Relaxed structures from a DFT study of these cases:
- Sn on Ga's site with added H near the interface of amorphous HfO2 on amorphous InGa3Zn2O8
- Sn on Ga's site near the interface of amorphous HfO2 on amorphous InGa3Zn2O8

They can include metastable forms and reference structures, such as a clean host or a free molecule. Learned potentials proposed many of the starting structures, and made any amorphous part.

A periodic cell (Ga29HHf40In10O160SnZn20), relaxed in r2SCAN:
261
Lattice="11 0 0 0 11 0 0 0 25.96" pbc="T T T"
O 6.284 8.371 0.007
Ga 0.861 4.828 0.205
O 0.621 1.32 0.373
Ga 1.803 9.337 0.544
O 4.508 5.725 0.744
O 4.253 10.981 0.66
O 0.525 8.036 0.821
O 3.438 8.442 0.913
Zn 4.755 1.877 0.985
O 10.261 5.812 0.959
In 9.721 2.433 1.083
O 7.678 9.954 1.324
Zn 7.267 0.848 1.695
O 1.822 5.502 1.689
O 7.17 5.848 1.706
Zn 7.071 7.954 1.779
In 9.774 9.807 1.811
O 1.031 10.356 1.922
Ga 1.393 1.29 2.117
O 6.211 2.608 2.131
Zn 5.699 4.56 2.078
Ga 4.485 9.763 2.085
O 3.148 2.017 2.179
Ga 0.494 6.766 2.274
O 9.025 7.772 2.318
O 9.333 0.851 2.45
O 0.582 3.037 2.369
Ga 8.883 5.59 2.524
In 3.454 6.755 2.465
O 8.88 3.706 2.553
Zn 2.624 3.83 2.7
O 5.223 8.069 2.846
O 5.747 0.051 2.959
O 1.688 7.852 3.164
O 4.232 4.881 3.376
O 3.332 10.149 3.477
Zn 7.537 2.839 3.621
O 10.573 5.793 3.566
Zn 4.032 0.997 3.708
Ga 1.484 9.667 3.71
Ga 0.157 4.065 3.879
O 1.159 0.757 4.042
O 10.29 9.639 3.968
O 8.151 6.043 4.278
Ga 6.736 10.648 4.433
In 10.068 0.799 4.474
In 9.05 7.941 4.468
O 1.886 4.26 4.566
Ga 5.449 7.882 4.693
O 7.095 8.887 4.678
O 3.449 6.886 4.844
O 7.995 0.992 4.887
O 10.223 2.958 5.013
O 6.573 3.537 5.089
Ga 3.455 5.042 5.158
O 3.649 1.95 5.276
Ga 7.182 5.172 5.527
O 1.606 9.354 5.575
O 5.861 6.42 5.688
O 5.836 0.263 5.918
In 1.867 1.221 6.016
Ga 2.732 8.034 6.061
Zn 5.028 2.89 6.168
O 4.55 8.692 6.297
O 9.714 7.908 6.434
O 10.785 0.337 6.513
Zn 10.99 9.331 6.646
Ga 7.428 1.131 6.717
Ga 10.417 3.398 6.782
O 4.063 4.528 6.837
Ga 4.709 10.39 7.049
O 10.504 5.152 7.237
O 1.018 2.638 7.312
O 7.9 5.175 7.251
O 3.006 0.004 7.406
Zn 5.607 7.208 7.385
O 9.054 2.325 7.544
O 6.287 2.319 7.564
Ga 9.064 6.612 7.572
O 2.011 7.433 7.641
O 8.286 10.768 7.704
Ga 9.895 0.632 8.169
Zn 0.889 5.892 8.225
O 7.353 7.645 8.178
O 5.755 10.406 8.535
O 0.363 9.864 8.62
In 7.662 3.604 8.673
Ga 4.189 4.658 8.773
Ga 7.379 9.431 8.772
O 4.519 6.657 8.872
Ga 2.188 10.342 8.927
Zn 1.737 2.657 9.014
Zn 5.469 1.467 9.14
O 3.742 2.858 9.123
O 10.133 6.899 9.144
Ga 2.815 7.392 9.362
O 2.332 5.475 9.546
O 5.994 4.641 9.568
O 3.431 9.161 9.636
Ga 10.597 8.7 9.892
O 1.921 0.784 9.996
O 9.887 1.041 10
O 8.85 9.38 10.008
O 7.142 2.057 10.094
In 6.316 6.662 10.168
O 8.866 4.167 10.439
O 1.218 7.822 10.428
O 6.391 8.839 10.453
Ga 9.557 5.879 10.65
O 4.795 0.669 10.726
O 1.113 3.18 10.749
Ga 4.841 9.852 10.763
Ga 8.296 0.936 10.984
Zn 0.426 0.438 11.117
O 8.162 6.897 11.137
In 3.338 2.033 11.167
Ga 1.846 4.844 11.375
Zn 7.246 3.475 11.563
O 3.563 4.094 11.602
Ga 7.952 8.839 11.636
O 10.993 5.402 11.679
O 10.779 9.629 11.743
O 5.141 6.721 11.901
In 10.3 3.146 12.015
H 2.317 9.687 12.085
O 7.69 10.7 12.198
Sn 1.32 8.296 12.432
O 8.41 2.1 12.481
Ga 4.745 5.091 12.513
O 4.725 9.466 12.537
O 0.104 1.304 12.847
O 2.18 6.416 12.796
O 3 1.097 12.988
O 6.222 4.104 12.97
O 1.365 3.827 13.291
Zn 5.792 8.033 13.27
O 7.696 8.264 13.35
O 10.715 7.525 13.466
Zn 10.316 10.467 13.453
Zn 3.532 10.3 13.676
O 9.777 4.215 13.788
Hf 0.285 5.587 13.855
Hf 7.422 0.806 14.089
Hf 1.693 2.076 14.078
O 2.206 8.568 14.334
O 4.298 5.224 14.353
Zn 8.998 7.549 14.556
O 5.78 2.021 14.718
Hf 3.254 6.907 14.846
O 8.891 10.676 14.762
O 5.005 7.906 15.039
Hf 5.715 4.003 15.052
O 0.441 10.611 15.064
O 8.543 2.15 15.308
O 6.13 10.616 15.302
O 1.677 5.651 15.361
O 3.141 2.574 15.509
O 7.308 5.064 15.574
O 10.085 5.979 15.582
O 3.264 10.676 15.553
O 0.564 2.053 15.767
Hf 9.118 4.123 15.77
Hf 9.985 0.826 16.104
Hf 4.634 1.01 16.133
O 7.994 7.918 16.166
Hf 1.57 9.426 16.194
Hf 6.206 8.875 16.484
O 2.729 7.596 16.719
O 0.022 8.075 16.766
O 5.424 3.935 17.047
O 10.963 4.074 16.997
Hf 0.699 6.169 17.081
Hf 1.87 2.974 17.168
O 10.148 10.37 17.52
O 5.974 1.199 17.636
O 5.515 7.184 17.598
O 8.457 4.266 17.694
Hf 6.852 5.611 17.822
Hf 9.166 8.481 17.775
O 9.548 1.813 17.877
O 3.515 1.851 17.896
O 7.528 9.697 17.948
O 2.214 10.059 17.938
O 2.181 4.814 18.025
O 4.976 9.707 17.977
Hf 3.705 8.083 18.498
O 1.068 1.78 18.59
O 8.252 6.83 18.688
Hf 5.294 2.83 18.823
Hf 10.067 3.633 18.878
O 10.76 5.745 18.891
O 1.674 7.518 19.063
Hf 10.081 0.41 19.268
Hf 2.684 0.485 19.337
Hf 6.423 10.931 19.251
O 6.093 4.749 19.439
O 10.141 8.421 19.582
O 3.851 6.426 19.691
O 6.934 2.083 19.811
Hf 1.791 5.618 19.942
O 4.639 0.931 20.012
O 3.279 9.419 20.148
O 8.86 4.509 20.244
O 0.782 10.776 20.191
O 8.378 10.805 20.153
O 0.727 3.9 20.326
O 4.183 3.433 20.436
O 9.858 2.084 20.46
Hf 9.47 6.48 20.45
Hf 0.971 8.764 20.56
O 6.153 9.738 20.962
O 2.364 1.597 21.154
Hf 4.747 5.303 21.198
Hf 7.637 3.244 21.291
O 0.406 6.762 21.292
O 8.066 7.669 21.328
Hf 0.559 2.294 21.532
O 2.664 5.574 21.765
Hf 8.118 9.614 21.826
Hf 4.383 9.034 21.895
Hf 4.213 1.997 22.006
O 6.647 4.881 21.992
O 5.302 7.163 22.029
O 10.281 9.464 21.956
O 2.285 8.418 22.186
O 6.233 2.125 22.504
O 9.137 5.686 22.465
O 4.231 10.955 22.536
O 4.245 3.955 22.91
Hf 7.241 6.658 22.948
O 8.708 2.793 22.95
O 0.475 3.476 23.131
Hf 1.624 6.739 23.094
O 0.422 0.929 23.233
O 7.2 8.69 23.5
O 8.672 10.747 23.507
Hf 10.671 10.143 23.765
Hf 9.651 4.369 23.881
O 3.163 1.706 24.03
O 0.311 8.182 23.977
O 4.274 8.911 24.035
Hf 7.099 2.184 24.403
O 3.101 6.341 24.419
O 0.307 5.773 24.53
O 5.79 5.941 24.472
Hf 3.909 10.852 24.564
O 6.06 0.297 24.698
Hf 1.262 2.172 24.663
O 8.473 6.546 24.73
Hf 4.136 4.463 24.794
O 1.899 10.273 24.941
O 8.026 3.908 25.07
Hf 7.488 9.945 25.153
O 5.419 2.987 25.404
Hf 10.179 7.338 25.406
Hf 4.631 7.435 25.365
O 10.669 3.482 25.527
O 2.325 3.809 25.489
O 9.596 9.4 25.524
Zn 7.195 5.462 25.811
O 8.205 1.261 25.881

A periodic cell (Ga29HHf40In10O160SnZn20), relaxed in r2SCAN:
261
Lattice="11 0 0 0 11 0 0 0 25.96" pbc="T T T"
O 6.289 8.384 0.016
Ga 0.87 4.846 0.186
O 0.632 1.319 0.368
Ga 1.816 9.335 0.534
O 4.526 5.731 0.725
O 4.273 10.971 0.658
O 0.545 8.026 0.814
O 3.451 8.438 0.902
Zn 4.769 1.872 0.97
O 10.27 5.816 0.951
In 9.747 2.414 1.076
O 7.689 9.95 1.336
Zn 7.277 0.838 1.713
O 1.834 5.482 1.68
O 7.18 5.839 1.708
Zn 7.074 7.943 1.784
In 9.786 9.793 1.822
O 1.039 10.335 1.921
Ga 1.406 1.264 2.119
O 6.222 2.585 2.126
Zn 5.722 4.541 2.073
Ga 4.502 9.741 2.078
O 3.159 2.001 2.164
Ga 0.513 6.749 2.268
O 9.031 7.76 2.307
O 0.599 3.006 2.385
In 3.474 6.733 2.448
O 9.347 0.836 2.455
O 8.893 3.689 2.521
Ga 8.903 5.569 2.507
Zn 2.627 3.812 2.689
O 5.222 8.042 2.857
O 5.761 0.025 2.974
O 1.724 7.819 3.151
O 4.246 4.867 3.357
O 3.348 10.123 3.468
Zn 7.577 2.818 3.604
O 10.594 5.77 3.554
Zn 4.049 0.972 3.678
Ga 1.516 9.623 3.716
Ga 0.181 4.047 3.891
O 1.18 0.704 4.042
O 10.313 9.595 3.981
O 8.179 5.996 4.27
In 10.084 0.773 4.47
In 9.043 7.904 4.455
Ga 6.737 10.61 4.455
O 1.913 4.234 4.572
Ga 5.444 7.845 4.708
O 7.097 8.844 4.666
O 8.015 0.924 4.92
O 3.458 6.844 4.904
O 10.225 2.922 4.989
O 6.603 3.5 5.055
Ga 3.509 4.989 5.149
O 3.684 1.886 5.264
Ga 7.205 5.127 5.519
O 1.631 9.265 5.585
O 5.898 6.385 5.684
O 5.872 0.181 5.976
In 1.906 1.144 6.004
Zn 5.108 2.769 6.139
Ga 2.777 7.99 6.156
O 4.59 8.642 6.347
O 9.708 7.862 6.423
O 10.774 0.296 6.486
Zn 10.957 9.316 6.55
Ga 7.476 1.034 6.762
Ga 10.457 3.308 6.765
O 4.163 4.412 6.782
O 10.526 5.101 7.106
Ga 4.736 10.334 7.117
O 1.048 2.54 7.291
O 7.909 5.135 7.257
Zn 5.656 7.134 7.4
O 3.012 10.923 7.395
Ga 9.129 6.518 7.535
O 6.353 2.257 7.561
O 9.113 2.254 7.565
O 2.092 7.396 7.776
O 8.322 10.682 7.779
Zn 1.043 5.773 7.93
Ga 9.949 0.554 8.204
O 7.362 7.604 8.257
O 0.334 9.846 8.55
O 5.765 10.386 8.624
In 7.725 3.532 8.663
Ga 4.237 4.513 8.702
O 4.561 6.494 8.841
Ga 7.402 9.383 8.873
Ga 2.17 10.26 8.911
Zn 1.861 2.654 8.967
O 2.26 4.814 9.079
O 10.175 6.818 9.097
Zn 5.51 1.411 9.211
O 3.899 2.684 9.164
Ga 2.938 7.33 9.525
O 6.066 4.529 9.618
O 3.479 9.128 9.574
Ga 10.585 8.604 9.734
O 2.003 0.695 9.997
O 9.906 0.951 10.037
O 7.215 1.974 10.065
O 8.927 9.295 10.122
In 6.365 6.578 10.173
O 8.912 4.148 10.457
O 1.147 8.02 10.514
O 6.414 8.818 10.545
O 1.028 2.998 10.732
Ga 9.623 5.858 10.655
H 2.873 6.417 10.807
Ga 4.821 9.822 10.759
O 4.93 0.635 10.925
Ga 1.807 4.701 10.959
Ga 8.332 0.898 11.05
Zn 0.503 0.549 11.158
In 3.36 1.933 11.229
O 8.213 6.845 11.17
Zn 7.112 3.443 11.473
O 3.441 4.049 11.592
O 0.168 5.42 11.583
Ga 7.975 8.752 11.729
O 5.189 6.648 11.88
In 10.22 3.18 12.024
O 0.071 9.814 12.053
O 7.831 10.629 12.283
O 4.299 9.24 12.422
O 8.25 2.116 12.514
Ga 4.596 5.087 12.511
Sn 1.123 8.193 12.526
O 10.891 1.366 12.844
O 6.092 4.074 12.893
O 2.782 0.959 12.969
O 2.175 6.524 13.041
Zn 5.657 8.023 13.206
O 1.275 3.71 13.364
O 10.516 7.351 13.376
O 7.564 8.185 13.415
Zn 10.218 10.584 13.538
O 9.696 4.318 13.733
Zn 3.515 10.284 13.745
Hf 0.373 5.492 13.862
Hf 7.373 0.869 14.122
Hf 1.474 1.929 14.138
O 2.049 8.746 14.278
O 4.329 5.315 14.391
Zn 8.838 7.296 14.566
O 5.684 2.078 14.706
Hf 3.195 6.98 14.841
O 8.858 10.728 14.863
Hf 5.824 4.091 14.98
O 4.916 8.035 15.004
O 0.547 10.998 15.132
O 8.392 2.204 15.345
O 6.072 10.668 15.272
O 1.71 5.632 15.445
O 2.911 2.438 15.543
O 7.421 5.125 15.497
O 10.153 5.959 15.601
O 3.299 10.639 15.623
O 0.162 2.435 15.683
Hf 9.239 4.092 15.793
Hf 4.571 1.087 16.135
Hf 9.894 0.941 16.163
O 7.924 7.869 16.214
Hf 1.484 9.572 16.24
Hf 6.175 8.929 16.454
O 2.638 7.729 16.688
O 10.965 8.152 16.711
O 5.46 3.993 16.969
Hf 0.707 6.272 17.11
Hf 1.799 3.084 17.168
O 10.983 4.201 17.154
O 5.455 7.237 17.539
O 10.242 10.438 17.515
O 5.934 1.258 17.62
O 8.463 4.346 17.665
Hf 6.877 5.714 17.753
Hf 9.144 8.553 17.755
O 9.457 1.872 17.935
O 3.499 1.99 17.93
O 7.552 9.821 17.867
O 5 9.743 18.008
O 2.207 10.124 17.964
O 2.216 4.888 18.065
O 1.024 1.8 18.504
Hf 3.675 8.158 18.474
O 8.245 6.916 18.7
Hf 5.301 2.93 18.775
Hf 10.025 3.698 18.925
O 10.752 5.843 18.936
O 1.643 7.581 19.039
Hf 6.405 10.996 19.233
Hf 10.067 0.443 19.285
Hf 2.682 0.574 19.337
O 6.056 4.873 19.358
O 10.129 8.528 19.564
O 3.833 6.543 19.713
O 6.923 2.162 19.79
Hf 1.769 5.679 19.948
O 4.637 0.974 20.009
O 3.253 9.481 20.143
O 8.815 4.582 20.25
O 0.782 10.865 20.218
O 8.354 10.855 20.155
O 0.709 3.941 20.319
O 4.233 3.487 20.432
O 9.847 2.127 20.482
Hf 9.462 6.549 20.455
Hf 0.97 8.835 20.557
O 6.148 9.786 20.956
O 2.37 1.688 21.132
Hf 4.75 5.367 21.165
Hf 7.635 3.271 21.304
O 0.4 6.842 21.298
O 8.059 7.724 21.335
Hf 0.551 2.334 21.544
O 2.658 5.61 21.76
Hf 8.101 9.663 21.832
Hf 4.378 9.074 21.876
Hf 4.229 2.043 21.994
O 6.643 4.921 21.96
O 5.311 7.207 22.035
O 10.276 9.516 21.953
O 2.284 8.466 22.184
O 6.245 2.151 22.506
O 9.139 5.722 22.464
O 4.223 10.992 22.526
O 4.252 3.99 22.899
Hf 7.243 6.689 22.946
O 8.715 2.826 22.959
O 0.476 3.508 23.137
Hf 1.629 6.782 23.09
O 0.434 0.954 23.229
O 7.219 8.715 23.516
O 8.671 10.785 23.519
Hf 10.669 10.173 23.767
Hf 9.646 4.408 23.894
O 3.17 1.733 24.03
O 0.303 8.211 23.973
O 4.287 8.939 24.022
Hf 7.115 2.194 24.41
O 3.104 6.366 24.413
O 0.313 5.801 24.524
O 5.8 5.961 24.459
Hf 3.917 10.876 24.556
O 6.064 0.315 24.695
Hf 1.271 2.192 24.663
O 8.483 6.542 24.732
Hf 4.145 4.48 24.785
O 1.912 10.284 24.939
O 8.031 3.917 25.083
Hf 7.494 9.967 25.17
Hf 4.639 7.456 25.346
O 5.427 3.001 25.399
Hf 10.181 7.359 25.406
O 10.677 3.493 25.526
O 2.333 3.828 25.475
O 9.601 9.416 25.53
Zn 7.186 5.473 25.809
O 8.211 1.258 25.887

A periodic cell (Ga29HHf40In10O160SnZn20, charge +2), relaxed in r2SCAN:
261
Lattice="11 0 0 0 11 0 0 0 25.96" pbc="T T T"
O 6.301 8.374 -0.001
Ga 0.83 4.915 0.184
O 0.576 1.421 0.456
Ga 1.798 9.371 0.551
O 4.353 10.945 0.648
O 4.502 5.74 0.743
O 0.549 8.043 0.806
Zn 4.803 1.854 0.937
O 3.43 8.456 0.916
In 9.656 2.434 1.045
O 10.242 5.858 0.966
O 7.671 9.955 1.349
O 1.811 5.588 1.661
O 7.185 5.849 1.718
Zn 7.265 0.838 1.773
Zn 7.09 7.955 1.788
In 9.755 9.83 1.864
O 0.984 10.369 1.924
Zn 5.701 4.561 2.04
O 3.168 1.964 2.083
O 6.193 2.606 2.147
Ga 4.517 9.763 2.106
Ga 1.382 1.314 2.167
Zn 2.658 3.841 2.311
Ga 0.455 6.81 2.294
O 9.061 7.788 2.348
In 3.447 6.797 2.439
O 9.32 0.878 2.488
O 8.873 3.68 2.527
Ga 8.903 5.553 2.543
O 0.787 3.138 2.565
O 5.267 8.077 2.829
O 5.769 0.044 3.028
O 1.653 7.867 3.226
O 4.124 4.748 3.29
O 3.316 10.186 3.446
Zn 4.076 1.042 3.648
Zn 7.513 2.903 3.625
O 10.586 5.776 3.584
Ga 1.469 9.697 3.706
O 1.127 0.737 4.05
O 10.268 9.642 4.042
Ga 0.316 4.138 4.065
O 8.146 6.014 4.291
In 10.034 0.801 4.527
In 9.051 7.904 4.505
Ga 6.704 10.593 4.525
O 3.614 6.875 4.678
Ga 5.494 7.791 4.692
O 7.1 8.831 4.723
O 7.981 0.902 5.004
O 10.274 2.945 5.047
O 6.61 3.547 5.137
O 1.783 4.643 5.141
Ga 3.614 4.995 5.086
O 3.647 2.048 5.175
Ga 7.266 5.164 5.63
O 1.64 9.386 5.583
O 5.864 6.333 5.748
Ga 2.739 7.982 5.863
O 5.801 0.167 6.033
In 1.93 1.17 5.952
Zn 5.074 2.806 6.177
O 4.526 8.622 6.283
O 9.774 7.78 6.458
O 10.756 0.288 6.582
Zn 10.966 9.282 6.579
Ga 7.408 1.008 6.816
O 4.045 4.452 6.843
Ga 10.416 3.209 6.855
Zn 1.613 5.11 7.104
Ga 4.663 10.259 7.138
O 1.149 2.621 7.248
O 10.701 4.941 7.34
O 8.069 5.141 7.318
O 2.037 7.096 7.295
O 2.999 0.042 7.393
Zn 5.486 7.164 7.425
O 9.066 2.196 7.64
O 6.299 2.257 7.601
Ga 9.507 6.346 7.574
O 8.211 10.637 7.855
Ga 9.848 0.459 8.258
O 7.094 7.615 8.373
O 0.271 9.753 8.644
In 7.684 3.531 8.707
O 5.655 10.309 8.69
Ga 4.217 4.512 8.798
Ga 2.092 10.235 8.805
Zn 1.87 2.318 8.937
O 4.44 6.5 8.941
Ga 7.33 9.328 8.974
O 2.292 5.155 9.124
Ga 2.652 7.155 9.057
Zn 5.461 1.346 9.213
O 3.834 2.666 9.163
O 3.367 8.982 9.198
O 9.99 6.894 9.291
O 6.008 4.538 9.603
O 2.043 0.605 10.007
Ga 10.597 8.596 9.996
O 9.795 0.872 10.089
O 7.108 1.956 10.113
In 6.303 6.585 10.159
O 8.815 9.25 10.258
O 1.333 7.655 10.36
O 0.831 2.9 10.525
O 8.786 4.12 10.532
Ga 4.615 9.703 10.519
Ga 9.488 5.837 10.746
O 6.247 8.769 10.713
Ga 1.595 4.551 10.754
O 4.854 0.482 10.906
Zn 0.469 0.511 11.069
Ga 8.191 0.824 11.072
In 3.444 1.925 11.248
O 8.03 6.745 11.345
O 3.291 4.057 11.396
Zn 6.985 3.426 11.535
O 0.103 5.306 11.568
Ga 7.837 8.694 11.843
O 0.221 9.597 11.756
In 10.142 3.06 11.967
O 5.113 6.597 11.966
H 4.606 7.432 12.028
O 3.567 9.044 12.002
Sn 1.669 8.158 12.305
O 7.645 10.599 12.341
O 8.219 2.082 12.521
Ga 4.194 5.096 12.585
O 10.982 1.274 12.802
O 5.737 3.991 12.803
O 2.536 6.356 12.92
O 2.934 0.918 12.977
O 1.431 3.637 13.316
O 0.034 7.38 13.28
Zn 10.431 10.414 13.413
O 8.152 8.181 13.568
Zn 3.589 10.171 13.598
O 9.851 4.218 13.693
Hf 0.512 5.438 13.754
Hf 7.453 0.777 14.129
Hf 1.59 1.876 14.1
O 2.254 8.616 14.258
Zn 6.962 6.982 14.431
O 4.257 5.175 14.496
O 5.76 1.975 14.722
Zn 9.653 7.759 14.712
O 9.025 10.702 14.758
Hf 5.75 3.965 14.939
Hf 3.366 6.965 14.898
O 5.229 7.799 14.943
O 0.624 10.848 15.013
O 7.369 5.131 15.08
O 8.523 2.192 15.313
O 6.171 10.599 15.302
O 1.768 5.672 15.379
O 3.058 2.389 15.513
O 10.214 5.97 15.461
O 3.443 10.51 15.508
O 0.431 2.247 15.749
Hf 9.173 4.17 15.654
Hf 9.986 0.915 16.121
Hf 4.613 1.006 16.143
Hf 1.628 9.523 16.149
O 7.907 7.812 16.223
O 10.926 8.161 16.524
Hf 6.173 8.948 16.536
O 2.728 7.728 16.695
O 5.571 4.043 16.977
O 10.953 4.184 17.006
Hf 0.696 6.221 17.023
Hf 1.843 3.053 17.134
O 8.412 4.462 17.507
O 10.157 10.444 17.518
O 5.959 1.262 17.63
O 5.427 7.257 17.609
Hf 9.132 8.554 17.773
O 9.49 1.906 17.884
O 3.523 1.986 17.914
Hf 6.809 5.738 17.897
O 7.524 9.772 17.916
O 2.214 10.217 17.867
O 2.161 4.902 18.016
O 4.963 9.791 18.004
O 1.049 1.865 18.532
Hf 3.659 8.169 18.523
Hf 5.291 2.927 18.781
Hf 10.011 3.735 18.839
O 10.713 5.862 18.844
O 8.192 6.958 18.753
O 1.621 7.625 19.006
Hf 6.39 0.021 19.271
Hf 10.037 0.496 19.274
Hf 2.656 0.598 19.335
O 6.012 4.881 19.439
O 10.119 8.514 19.545
O 3.787 6.536 19.727
O 6.908 2.183 19.798
Hf 1.737 5.714 19.919
O 4.621 0.993 20.015
O 8.749 4.596 20.128
O 3.217 9.513 20.134
O 0.757 10.865 20.159
O 8.339 10.877 20.155
O 0.643 3.998 20.293
O 4.199 3.491 20.428
Hf 9.444 6.541 20.44
O 9.824 2.178 20.462
Hf 0.939 8.855 20.559
O 6.126 9.797 20.97
O 2.326 1.713 21.141
Hf 4.697 5.364 21.214
Hf 7.639 3.307 21.306
O 0.38 6.854 21.27
O 8.074 7.732 21.353
Hf 0.522 2.404 21.553
O 2.603 5.604 21.749
Hf 8.086 9.675 21.84
Hf 4.345 9.092 21.896
O 10.268 9.547 21.939
Hf 4.2 2.061 21.998
O 6.612 4.93 21.98
O 5.284 7.222 22.042
O 2.269 8.47 22.172
O 9.112 5.664 22.397
O 4.179 0.013 22.529
O 6.223 2.184 22.49
O 4.213 4.012 22.904
Hf 7.226 6.695 22.937
O 8.7 2.847 22.967
Hf 1.61 6.79 23.088
O 0.478 3.547 23.167
O 0.399 0.999 23.253
O 7.219 8.721 23.522
O 8.652 10.806 23.514
Hf 10.642 10.206 23.761
Hf 9.615 4.445 23.915
O 0.292 8.245 23.971
O 4.257 8.962 24.034
O 3.151 1.775 24.058
Hf 7.099 2.199 24.393
O 3.095 6.376 24.402
O 0.292 5.838 24.522
O 5.788 5.968 24.477
O 6.051 0.334 24.648
Hf 3.905 10.908 24.566
Hf 1.247 2.217 24.699
O 8.513 6.486 24.683
Hf 4.127 4.494 24.797
O 1.891 10.367 24.984
O 8.03 3.898 25.125
Hf 7.471 9.989 25.178
O 5.421 3.019 25.392
Hf 10.164 7.405 25.41
Hf 4.631 7.478 25.353
O 10.658 3.538 25.549
O 9.576 9.437 25.528
O 2.321 3.854 25.562
Zn 7.193 5.483 25.813
O 8.163 1.242 25.897
